Relaxed surfaces of Y5Ir4Ge10 (P4/mbm)

Miller indices refer to the conventional cell with roughly a = 13.0 Å, c = 4.4 Å. A slab's termination, or an adsorbate's site, needn't be the most stable one. Unless it was free, the lattice is the bulk crystal's, which may come from another functional.

A (110) slab (40 Ge, 16 Ir and 20 Y atoms), relaxed in r2SCAN:
76
Lattice="4.3269 0 0 0 18.3354 0 0 0 33.6354" pbc="T T F"
Ge 0 15.379 7.473
Y 0 18.263 7.965
Ge 0 13.325 8.586
Ge 2.163 1.78 8.812
Y 2.163 4.804 9.04
Ge 2.163 16.651 9.027
Ge 2.163 10.42 9.209
Ge 2.163 7.837 9.274
Ir 0 2.366 9.783
Ir 0 6.708 9.909
Ir 0 11.372 10.009
Ir 0 16.078 10.09
Y 2.163 13.738 10.52
Ge 0 8.966 10.77
Ge 0 0.24 10.96
Ge 0 4.517 10.964
Y 2.163 2.433 12.179
Y 2.163 16.873 12.212
Y 2.163 6.63 12.308
Y 2.163 10.511 12.281
Ge 0 12.458 12.295
Ge 0 14.943 12.324
Ge 0 0.28 13.447
Ge 0 8.77 13.374
Ge 0 4.523 13.452
Ir 0 11.167 14.41
Y 2.163 13.71 14.378
Ir 0 16.242 14.424
Ir 0 2.363 14.723
Ir 0 6.693 14.731
Ge 2.163 16.926 15.346
Ge 2.163 1.434 15.44
Y 2.163 4.53 15.397
Ge 2.163 7.631 15.436
Ge 2.163 10.515 15.354
Ge 0 12.445 16.506
Ge 0 14.947 16.506
Y 0 9.116 16.797
Y 0 18.283 16.838
Ge 0 3.277 17.13
Ge 0 5.779 17.13
Ge 2.163 10.602 18.196
Y 2.163 13.698 18.238
Ge 2.163 16.799 18.199
Ge 2.163 1.348 18.281
Ge 2.163 7.758 18.29
Ir 0 11.531 18.912
Ir 0 15.861 18.905
Ir 0 1.999 19.226
Ir 0 7.074 19.212
Y 2.163 4.543 19.258
Ge 0 9.448 20.188
Ge 0 13.691 20.184
Ge 0 17.938 20.261
Ge 0 3.29 21.34
Ge 0 5.775 21.312
Y 2.163 15.798 21.327
Y 2.163 1.343 21.355
Y 2.163 7.705 21.423
Y 2.163 11.601 21.456
Ge 0 9.408 22.676
Ge 0 13.684 22.671
Ge 0 18.134 22.865
Y 2.163 4.571 23.115
Ir 0 6.911 23.545
Ir 0 2.204 23.627
Ir 0 15.876 23.726
Ir 0 11.533 23.853
Ge 2.163 1.252 24.426
Ge 2.163 17.005 24.361
Ge 2.163 7.484 24.608
Y 2.163 13.971 24.595
Ge 2.163 10.948 24.823
Ge 0 4.157 25.049
Y 0 9.095 25.67
Ge 0 6.212 26.162

A (110) slab (40 Ge, 16 Ir and 20 Y atoms), relaxed in r2SCAN with the first 44 atoms held:
76
Lattice="4.3269 0 0 0 18.3354 0 0 0 33.2952" pbc="T T F"
Y 2.163 1.396 12.234
Ge 0 3.348 12.234
Ge 0 5.819 12.234
Y 2.163 7.772 12.234
Y 2.163 11.649 12.234
Y 2.163 15.855 12.234
Ge 0 9.508 13.479
Ge 0 13.752 13.469
Ge 0 17.995 13.479
Y 2.163 4.584 14.337
Ir 0 2.062 14.386
Ir 0 7.105 14.386
Ir 0 11.599 14.755
Ir 0 15.904 14.755
Ge 2.163 1.388 15.335
Ge 2.163 7.78 15.335
Ge 2.163 10.651 15.43
Y 2.163 13.752 15.422
Ge 2.163 16.852 15.43
Ge 0 3.338 16.478
Ge 0 5.829 16.478
Y 0 0 16.818
Y 0 9.168 16.818
Ge 0 12.506 17.158
Ge 0 14.997 17.158
Ge 2.163 1.483 18.206
Y 2.163 4.584 18.214
Ge 2.163 7.685 18.206
Ge 2.163 10.556 18.301
Ge 2.163 16.947 18.301
Ir 0 2.432 18.88
Ir 0 6.736 18.88
Ir 0 11.23 19.249
Ir 0 16.273 19.249
Y 2.163 13.752 19.299
Ge 0 0.34 20.156
Ge 0 4.584 20.166
Ge 0 8.828 20.156
Y 2.163 2.481 21.402
Y 2.163 6.687 21.402
Y 2.163 10.564 21.402
Ge 0 12.516 21.402
Ge 0 14.987 21.402
Y 2.163 16.939 21.402
Ge 0 3.284 7.792
Ge 0 5.884 7.792
Y 0 0.169 7.959
Y 0 8.998 7.959
Ge 2.163 1.849 8.897
Ge 2.163 7.319 8.897
Ge 2.163 10.826 8.852
Ge 2.163 16.677 8.852
Y 2.163 13.752 9.035
Ir 0 11.557 9.762
Ir 0 15.946 9.762
Ir 0 2.083 10.14
Ir 0 7.085 10.14
Y 2.163 4.584 10.214
Ge 0 9.462 10.988
Ge 0 13.752 10.953
Ge 0 18.042 10.988
Ge 0 4.584 22.631
Ge 0 0.323 22.739
Ge 0 8.845 22.739
Y 2.163 13.752 23.407
Ir 0 11.251 23.584
Ir 0 16.252 23.584
Ir 0 2.485 23.804
Ir 0 6.683 23.804
Ge 2.163 10.22 24.341
Ge 2.163 17.283 24.341
Ge 2.163 1.509 24.48
Ge 2.163 7.658 24.48
Y 2.163 4.584 24.617
Ge 0 12.578 25.526
Ge 0 14.925 25.526

A (100) slab (40 Ge, 16 Ir and 20 Y atoms), relaxed in r2SCAN:
76
Lattice="4.3269 0 0 0 25.9301 0 0 0 28.2651" pbc="T T F"
Ge 2.163 21.485 7.617
Ge 2.163 8.605 7.826
Ir 0 9.796 8.044
Y 0 19.489 7.999
Ir 0 22.525 8.132
Ge 0 12.285 8.511
Ge 0 25.056 8.528
Y 2.163 1.342 9.393
Y 2.163 14.377 9.422
Ge 0 3.763 9.569
Ge 2.163 6.698 9.564
Ge 0 16.822 9.642
Y 2.163 10.815 9.846
Y 2.163 23.636 9.842
Ge 2.163 19.778 9.911
Ge 0 8.552 10.144
Ge 0 21.562 10.38
Ir 0 6.145 10.674
Ir 0 19.164 10.916
Ir 0 12.753 11.015
Ir 0 25.665 11.011
Ge 0 2.163 11.514
Y 2.163 4.289 11.62
Ge 0 15.175 11.56
Y 2.163 17.267 11.809
Ge 0 10.343 11.946
Ge 0 23.355 12.057
Ge 2.163 25.796 12.136
Ge 2.163 12.867 12.159
Y 2.163 8.021 12.608
Y 2.163 20.949 12.818
Ge 0 5.605 13.124
Ge 0 18.58 13.362
Ir 0 3.203 13.843
Ge 2.163 2.063 13.914
Ir 0 16.161 13.929
Ge 2.163 15.02 14.041
Y 0 0 14.133
Y 0 12.965 14.133
Ge 2.163 10.91 14.224
Ir 0 9.769 14.336
Ir 0 22.727 14.422
Ge 2.163 23.867 14.351
Ge 0 7.35 14.903
Ge 0 20.325 15.142
Y 2.163 4.981 15.447
Y 2.163 17.909 15.657
Ge 2.163 0.134 16.129
Ge 2.163 13.063 16.106
Ge 0 2.575 16.208
Ge 0 15.587 16.319
Y 2.163 8.663 16.456
Y 2.163 21.641 16.645
Ge 0 10.755 16.705
Ge 0 23.767 16.751
Ir 0 13.177 17.25
Ir 0 0.265 17.254
Ir 0 6.766 17.349
Ir 0 19.786 17.591
Ge 0 4.368 17.885
Ge 0 17.378 18.121
Y 2.163 2.294 18.424
Ge 2.163 6.152 18.354
Y 2.163 15.115 18.419
Ge 0 9.108 18.623
Ge 2.163 19.232 18.701
Ge 0 22.167 18.696
Y 2.163 11.553 18.843
Y 2.163 24.588 18.872
Ge 0 0.874 19.738
Ge 0 13.645 19.754
Ir 0 3.405 20.133
Ir 0 16.134 20.221
Y 0 6.442 20.266
Ge 2.163 17.325 20.439
Ge 2.163 4.445 20.648

A (210) slab (40 Ge, 16 Ir and 20 Y atoms), relaxed in r2SCAN with the first 33 atoms held:
76
Lattice="4.3269 0 0 0 28.9907 0 0 0 29.0026" pbc="T T F"
Ge 0 1.172 11.993
Ge 0 5.065 11.978
Ge 2.163 12.649 12.45
Y 2.163 3.024 12.61
Ge 2.163 22.225 12.716
Ir 0 11.536 12.79
Ir 0 25.918 12.847
Ge 0 17.555 12.981
Ge 0 9.088 13.329
Ge 2.163 15.343 13.448
Ge 2.163 24.978 13.533
Y 2.163 28.326 13.597
Y 2.163 6.702 13.836
Ge 0 19.918 13.768
Ge 0 4.277 14.341
Ir 0 1.712 14.441
Y 0 23.193 14.501
Ir 0 15.683 14.561
Ge 0 13.117 14.662
Y 2.163 10.692 15.166
Ge 0 26.467 15.234
Y 2.163 18.059 15.405
Ge 2.163 21.407 15.469
Ge 2.163 2.051 15.554
Ge 0 8.306 15.674
Ge 0 28.83 16.022
Ir 0 5.858 16.213
Ir 0 20.467 16.156
Ge 2.163 24.161 16.287
Y 2.163 14.37 16.392
Ge 2.163 4.745 16.553
Ge 0 12.329 17.025
Ge 0 16.222 17.01
Ge 2.163 27.389 7.85
Ge 0 24.621 8.74
Ir 0 27.2 8.783
Y 2.163 22.346 9.614
Ge 2.163 3.956 9.725
Ge 0 9.286 9.695
Y 2.163 0.742 9.821
Ge 0 19.999 9.816
Ge 0 11.686 10.165
Ir 0 3.026 10.384
Y 2.163 25.917 10.543
Ge 2.163 6.48 10.595
Ge 2.163 16.432 10.553
Ir 0 17.56 10.558
Ge 0 23.968 11.186
Ge 0 27.797 11.188
Ir 0 7.494 11.422
Y 2.163 9.735 11.477
Y 0 14.525 11.523
Y 2.163 19.307 11.628
Ir 0 21.578 11.815
Ir 0 24.819 17.184
Ir 0 9.992 17.445
Y 2.163 27.088 17.372
Y 0 2.865 17.471
Y 2.163 7.563 17.584
Ge 0 18.603 17.809
Ge 0 22.43 17.806
Ir 0 28.836 18.447
Ge 2.163 0.97 18.471
Y 2.163 20.487 18.461
Ir 0 14.28 18.622
Ge 2.163 10.245 18.71
Ge 0 5.826 18.851
Y 2.163 16.757 19.153
Ge 0 26.397 19.185
Y 2.163 24.056 19.386
Ge 2.163 13.707 19.575
Ge 0 8.491 19.674
Y 0 11.649 20.012
Ir 0 19.21 20.218
Ge 0 21.794 20.251
Ge 2.163 19.032 21.166

A (001) slab (60 Ge, 24 Ir and 30 Y atoms), relaxed in r2SCAN with the first 38 atoms held:
114
Lattice="12.9651 0 0 0 12.9651 0 0 0 26.1171" pbc="T T F"
Y 0 0 11.977
Ir 9.787 0.261 11.977
Ge 7.356 0.874 11.977
Ge 2.601 2.12 11.977
Ge 10.845 2.601 11.977
Ir 0.261 3.178 11.977
Ir 6.744 3.305 11.977
Ge 4.362 3.881 11.977
Ge 9.084 4.362 11.977
Ge 0.874 5.609 11.977
Ir 3.305 6.221 11.977
Y 6.483 6.483 11.977
Ir 9.66 6.744 11.977
Ge 12.091 7.356 11.977
Ge 3.881 8.603 11.977
Ge 8.603 9.084 11.977
Ir 6.221 9.66 11.977
Ir 12.704 9.787 11.977
Ge 2.12 10.364 11.977
Ge 10.364 10.845 11.977
Ge 5.609 12.091 11.977
Ir 3.178 12.704 11.977
Ge 10.935 0.067 14.14
Y 4.995 1.487 14.14
Ge 0.067 2.03 14.14
Y 8.737 2.254 14.14
Y 2.254 4.228 14.14
Ge 6.55 4.452 14.14
Y 11.478 4.995 14.14
Ge 4.452 6.415 14.14
Ge 8.513 6.55 14.14
Y 1.487 7.97 14.14
Ge 6.415 8.513 14.14
Y 10.711 8.737 14.14
Y 4.228 10.711 14.14
Ge 12.898 10.935 14.14
Y 7.97 11.478 14.14
Ge 2.03 12.898 14.14
Ge 7.4 0.918 7.473
Ge 2.42 2.052 7.465
Ge 10.913 2.42 7.465
Ge 4.43 4.062 7.465
Ge 8.903 4.43 7.465
Ge 0.918 5.565 7.473
Ge 12.047 7.4 7.473
Ge 4.062 8.535 7.465
Ge 8.535 8.903 7.465
Ge 2.052 10.545 7.465
Ge 10.545 10.913 7.465
Ge 5.565 12.047 7.473
Y 0 0 7.681
Y 6.483 6.483 7.681
Ir 9.777 0.234 7.793
Ir 0.234 3.188 7.793
Ir 6.717 3.294 7.793
Ir 3.294 6.248 7.793
Ir 9.671 6.717 7.793
Ir 6.248 9.671 7.793
Ir 12.731 9.777 7.793
Ir 3.188 12.731 7.793
Y 4.99 1.493 9.705
Y 8.731 2.248 9.734
Y 2.248 4.234 9.734
Y 11.472 4.99 9.705
Y 1.493 7.975 9.705
Y 10.717 8.731 9.734
Y 4.234 10.717 9.734
Y 7.975 11.472 9.705
Ge 10.95 0.024 9.851
Ge 0.024 2.015 9.851
Ge 6.507 4.467 9.851
Ge 4.467 6.458 9.851
Ge 8.498 6.507 9.851
Ge 6.458 8.498 9.851
Ge 12.941 10.95 9.851
Ge 2.015 12.941 9.851
Y 0 0 16.32
Ir 9.797 0.24 16.341
Ge 7.371 0.888 16.258
Ge 2.547 2.135 16.345
Ge 10.83 2.547 16.345
Ir 0.24 3.168 16.341
Ir 6.723 3.314 16.341
Ge 4.347 3.936 16.345
Ge 9.029 4.347 16.345
Ge 0.888 5.594 16.258
Ir 3.314 6.242 16.341
Y 6.483 6.483 16.32
Ir 9.651 6.723 16.341
Ge 12.077 7.371 16.258
Ge 3.936 8.618 16.345
Ge 8.618 9.029 16.345
Ir 6.242 9.651 16.341
Ir 12.725 9.797 16.341
Ge 2.135 10.418 16.345
Ge 10.418 10.83 16.345
Ge 5.594 12.077 16.258
Ir 3.168 12.725 16.341
Y 5.015 1.468 18.069
Y 11.497 5.015 18.069
Y 1.468 7.95 18.069
Y 7.95 11.497 18.069
Y 8.706 2.224 18.487
Y 2.224 4.259 18.487
Y 10.741 8.706 18.487
Y 4.259 10.741 18.487
Ge 10.914 0.007 18.641
Ge 0.007 2.051 18.641
Ge 6.489 4.431 18.641
Ge 4.431 6.476 18.641
Ge 8.534 6.489 18.641
Ge 6.476 8.534 18.641
Ge 12.959 10.914 18.641
Ge 2.051 12.959 18.641

A (310) slab (60 Ge, 24 Ir and 30 Y atoms), relaxed in r2SCAN:
114
Lattice="4.3269 0 0 0 40.9991 0 0 0 29.3221" pbc="T T F"
Ge 0 31.94 7.748
Ge 2.163 29.135 8.562
Ge 2.163 9.244 8.71
Ge 0 34.197 8.805
Ge 0 6.353 9.217
Ge 0 22.618 9.269
Ge 0 27.273 9.328
Ir 0 29.878 9.327
Ge 0 1.606 9.572
Ir 0 8.917 9.619
Ge 2.163 18.703 9.564
Ir 0 19.869 9.584
Y 2.163 3.972 9.742
Y 2.163 24.98 9.693
Y 2.163 32.164 9.667
Ge 2.163 38.915 9.784
Ir 0 40.058 9.934
Y 0 36.821 10.379
Y 0 16.518 10.651
Y 2.163 21.531 10.808
Y 2.163 11.233 11.025
Ge 2.163 14.37 11.122
Ge 2.163 34.829 11.106
Y 2.163 0.642 11.234
Y 2.163 7.398 11.151
Ge 0 31.214 11.396
Ir 0 33.684 11.423
Ge 0 5.365 11.544
Ir 0 23.797 11.569
Y 2.163 28.757 11.634
Ge 0 26.316 11.651
Ir 0 2.896 11.775
Ir 0 13.537 11.875
Ge 0 19.557 11.932
Ge 0 9.166 12.089
Ge 2.163 37.454 12.329
Ge 0 39.7 12.329
Ge 2.163 17.324 12.403
Ge 2.163 24.101 12.685
Ge 2.163 3.387 12.797
Ge 0 21.793 13.04
Ge 0 11.407 13.232
Ge 0 0.935 13.405
Ge 0 35.068 13.384
Ir 0 7.085 13.483
Y 2.163 32.55 13.505
Ir 0 17.678 13.585
Ge 0 30.135 13.614
Ir 0 37.61 13.559
Ge 0 15.254 13.713
Ir 0 27.635 13.769
Ge 2.163 6.016 13.921
Y 2.163 19.926 14.003
Ge 2.163 26.508 13.954
Y 2.163 13.132 14.115
Y 2.163 9.319 14.487
Y 0 4.1 14.661
Y 0 24.599 14.661
Y 2.163 39.88 14.836
Y 2.163 36.067 15.207
Y 2.163 29.273 15.319
Ge 2.163 2.184 15.401
Ge 2.163 22.691 15.368
Ir 0 21.564 15.553
Ge 0 33.945 15.609
Ge 0 19.064 15.708
Ir 0 31.52 15.737
Ir 0 1.115 15.84
Ir 0 11.589 15.763
Y 2.163 16.649 15.817
Ge 0 7.265 15.917
Ge 0 14.131 15.938
Ge 0 37.792 16.09
Ge 0 27.406 16.283
Ge 2.163 4.812 16.525
Ge 2.163 25.098 16.637
Ge 2.163 31.875 16.919
Ge 0 9.499 16.993
Ge 2.163 11.745 16.993
Ge 0 40.033 17.233
Ge 0 29.642 17.39
Ir 0 35.661 17.447
Ir 0 5.304 17.547
Y 2.163 20.442 17.688
Ge 0 22.883 17.671
Ge 0 2.835 17.778
Ir 0 25.401 17.753
Ir 0 15.515 17.899
Ge 0 17.985 17.926
Y 2.163 7.558 18.088
Y 2.163 0.801 18.171
Ge 2.163 14.369 18.216
Ge 2.163 34.829 18.2
Y 2.163 37.966 18.297
Y 2.163 27.668 18.514
Y 0 32.681 18.671
Y 0 12.378 18.943
Ir 0 9.141 19.388
Ge 2.163 10.284 19.538
Y 2.163 4.228 19.58
Y 2.163 24.219 19.63
Ge 0 6.594 19.75
Y 2.163 17.035 19.655
Ir 0 29.33 19.738
Ir 0 40.282 19.704
Ge 2.163 30.495 19.758
Ir 0 19.32 19.995
Ge 0 21.926 19.994
Ge 0 1.847 20.105
Ge 0 26.581 20.053
Ge 0 15.002 20.517
Ge 2.163 39.955 20.612
Ge 2.163 20.064 20.76
Ge 0 17.259 21.574

A (111) slab (60 Ge, 24 Ir and 30 Y atoms), relaxed in r2SCAN with the first 51 atoms held:
114
Lattice="13.668 0 0 1.3697 13.5992 0 0 0 27.5703" pbc="T T F"
Ge 2.768 2.045 11.567
Ge 5.4 6.883 11.628
Y 3.326 9.188 11.631
Ge 9.831 9.349 11.567
Ge 1.241 11.483 11.628
Ge 6.978 12.491 11.563
Ge 11.677 0.071 11.669
Ge 7.39 4.812 11.669
Ir 1.765 4.377 11.954
Ir 12.05 8.117 11.954
Ir 5.027 1.268 12.112
Y 10.203 3.047 12.094
Ir 9.284 11.674 12.112
Ge 2.312 6.592 12.847
Ge 14.309 8.439 12.847
Y 13.752 1.958 12.992
Y 4.779 4.322 12.992
Y 9.475 6.687 12.992
Y 6.875 9.562 12.992
Y 12.298 11.122 12.992
Y 4.054 12.682 12.992
Ge 8.917 0.205 13.137
Ge 7.247 2.052 13.137
Y 13.024 5.598 13.89
Ir 4.532 7.377 13.872
Ir 1.644 10.569 13.872
Ir 11.176 0.527 14.03
Ir 7.794 4.268 14.03
Ge 2.169 3.833 14.315
Ge 11.55 8.573 14.315
Ge 4.158 1.761 14.356
Ge 6.79 6.599 14.417
Ge 3.951 9.753 14.421
Ge 9.688 10.76 14.356
Ge 14.766 12.895 14.417
Y 7.603 13.055 14.353
Ge 11.757 2.786 14.948
Ge 10.1 4.619 14.948
Ge 1.399 0.806 15.48
Ge 4.031 5.645 15.541
Y 1.956 7.949 15.544
Ge 8.461 8.11 15.48
Ge 13.539 10.244 15.541
Ge 5.608 11.252 15.476
Ge 6.02 3.573 15.582
Ge 11.677 12.432 15.582
Ir 0.395 3.138 15.867
Ir 10.681 6.879 15.867
Ir 3.657 0.029 16.025
Y 8.833 1.808 16.007
Ir 7.914 10.436 16.025
Ge 8.017 13.43 7.73
Ge 4.509 3.129 7.985
Ge 11.084 10.972 7.985
Ir 3.561 5.392 8.205
Ir 13.241 9.802 8.205
Ir 6.806 2.18 8.296
Ir 10.37 13.353 8.296
Ge 3.789 7.784 8.929
Ge 1.976 9.789 8.929
Ge 10.514 1.541 8.979
Ge 8.736 3.507 8.979
Y 1.746 3.37 9.072
Y 6.248 5.575 9.124
Y 11.047 8.199 9.072
Y 13.692 12.457 9.124
Y 4.101 0.322 9.347
Y 8.25 10.847 9.347
Ge 5.275 10.951 9.929
Ge 1.119 0.616 10.116
Ge 8.244 7.851 10.116
Ir 5.94 8.612 10.062
Ir 3.015 11.847 10.062
Ir 12.568 1.761 10.198
Ir 9.16 5.529 10.198
Y 0.818 6.92 10.194
Ge 5.564 2.949 10.382
Ge 11.011 12.04 10.382
Y 7.626 0.716 10.487
Ge 3.485 5.451 10.558
Ge 13.292 9.721 10.558
Ge 13.162 4.044 10.916
Ge 11.492 5.891 10.916
Y 3.445 3.117 16.745
Y 10.965 9.915 16.745
Ge 0.9 5.322 16.844
Ge 12.905 7.161 16.844
Y 5.438 8.288 16.754
Y 2.642 11.38 16.754
Y 12.482 0.734 17.008
Ge 5.813 0.8 17.045
Y 8.13 5.546 17.008
Ge 8.897 12.503 17.045
Y 11.563 4.277 17.565
Ir 3.078 6.094 17.817
Ir 13.891 9.251 17.817
Ir 6.373 3.006 17.986
Ge 5.42 5.392 17.953
Ge 13.427 11.652 17.953
Ir 11.148 12.839 17.986
Ge 2.789 8.702 18.153
Ge 2.683 0.504 18.342
Ge 0.947 2.545 18.292
Ge 10.146 7.487 18.292
Ge 8.289 9.418 18.342
Y 6.193 11.781 18.257
Ge 10.384 1.584 18.657
Ge 8.766 3.373 18.657
Y 7.648 0.736 19.419
Ge 4.476 2.292 19.45
Ge 2.587 4.21 19.411
Y 0.853 6.952 19.388
Ge 11.967 8.951 19.411
Ge 10.248 11.023 19.45

A (101) slab (60 Ge, 24 Ir and 30 Y atoms), relaxed in r2SCAN:
114
Lattice="12.9651 0 0 0 13.668 0 0 0 27.5727" pbc="T T F"
Ge 3.953 9.357 7.853
Ir 6.057 10.46 7.907
Ge 0.276 2.396 7.959
Y 10.288 2.618 8.069
Ge 8.416 9.843 8.055
Ge 1.985 0.578 8.529
Ge 11.99 7.997 8.642
Y 4.878 2.281 8.65
Ge 0.892 6.432 8.745
Ir 9.594 7.778 8.725
Y 6.424 7.467 8.812
Ge 10.889 13.537 8.76
Ge 8.878 5.453 8.931
Ir 3.191 7.362 8.895
Ge 4.269 5.131 9.058
Y 4.164 12.203 9.223
Ge 0.292 12.28 9.231
Y 7.974 12.762 9.371
Ir 0.191 4.207 9.57
Ir 6.642 4.502 9.674
Y 10.826 10.487 9.767
Ge 2.547 3.458 9.913
Ge 7.488 2.175 9.957
Ge 6.304 10.089 10.208
Ge 10.846 4.065 10.336
Y 1.431 9.523 10.317
Ir 9.758 1.567 10.61
Ir 3.202 1.149 10.715
Ge 8.484 8.352 10.737
Y 0.007 1.3 10.796
Ge 4.406 8.176 10.808
Ge 5.661 0.568 10.991
Y 2.199 6.083 11.359
Ge 6.34 6.224 11.385
Y 11.382 6.834 11.371
Ge 2.146 12.593 11.439
Ge 10.444 12.993 11.361
Ir 6.217 11.928 11.769
Ir 12.765 11.989 11.756
Ge 8.635 11.304 11.932
Ge 0.075 4 12.027
Y 8.549 4.194 11.975
Ge 3.867 10.93 12.094
Y 4.927 3.487 12.301
Ge 12.043 9.715 12.41
Ge 2.067 2.072 12.693
Ge 10.896 2.207 12.661
Ir 9.649 9.126 12.729
Ir 3.259 8.672 12.912
Y 6.455 8.877 12.854
Ge 0.827 8.075 13.057
Y 7.974 0.635 13.265
Ge 12.924 0.099 13.413
Ge 4.283 6.444 13.549
Ge 9.016 6.845 13.462
Y 4.237 13.624 13.451
Ir 0.189 5.731 13.764
Ir 6.671 5.897 13.809
Ge 10.765 5.184 14.024
Ge 2.533 4.783 14.111
Y 10.72 11.672 14.121
Ge 6.441 11.529 14.16
Y 1.492 10.993 14.308
Ge 7.31 3.553 14.516
Y 12.937 2.751 14.719
Ir 9.741 2.956 14.661
Ir 3.167 2.502 14.844
Ge 4.414 9.421 14.912
Ge 8.55 9.556 14.88
Ge 5.56 1.913 15.163
Y 11.409 8.141 15.272
Ge 10.35 0.698 15.479
Ge 6.558 7.628 15.546
Ge 2.152 0.324 15.641
Y 2.066 7.435 15.598
Ir 6.283 13.307 15.816
Ir 12.7 13.368 15.803
Ge 8.628 12.703 16.133
Y 4.9 4.794 16.202
Ge 12.822 5.404 16.187
Y 8.681 5.545 16.214
Ge 3.961 12.303 16.211
Ge 12.144 11.06 16.582
Ge 2.001 3.276 16.836
Ge 10.889 3.452 16.765
Y 6.49 10.328 16.776
Ir 9.685 10.479 16.858
Ir 3.275 10.061 16.963
Ge 4.363 7.563 17.237
Y 7.914 2.105 17.256
Ge 12.786 1.539 17.364
Ge 1.005 9.453 17.616
Ge 9.03 8.17 17.66
Y 4.343 1.141 17.806
Ir 0.16 7.126 17.899
Ir 6.674 7.421 18.002
Y 1.492 12.534 18.202
Ge 6.775 13.017 18.342
Y 10.646 13.093 18.349
Ge 10.752 6.497 18.515
Ge 2.395 6.175 18.641
Ir 9.673 4.266 18.677
Ir 3.112 3.85 18.848
Y 12.906 4.161 18.761
Ge 7.375 5.196 18.827
Ge 4.407 11.759 18.812
Ge 5.508 3.631 18.931
Y 11.361 9.347 18.922
Ge 8.468 11.05 19.044
Ge 1.933 1.785 19.518
Y 3.806 9.01 19.504
Ge 6.758 9.232 19.614
Ir 12.539 1.168 19.666
Ge 10.435 2.271 19.719
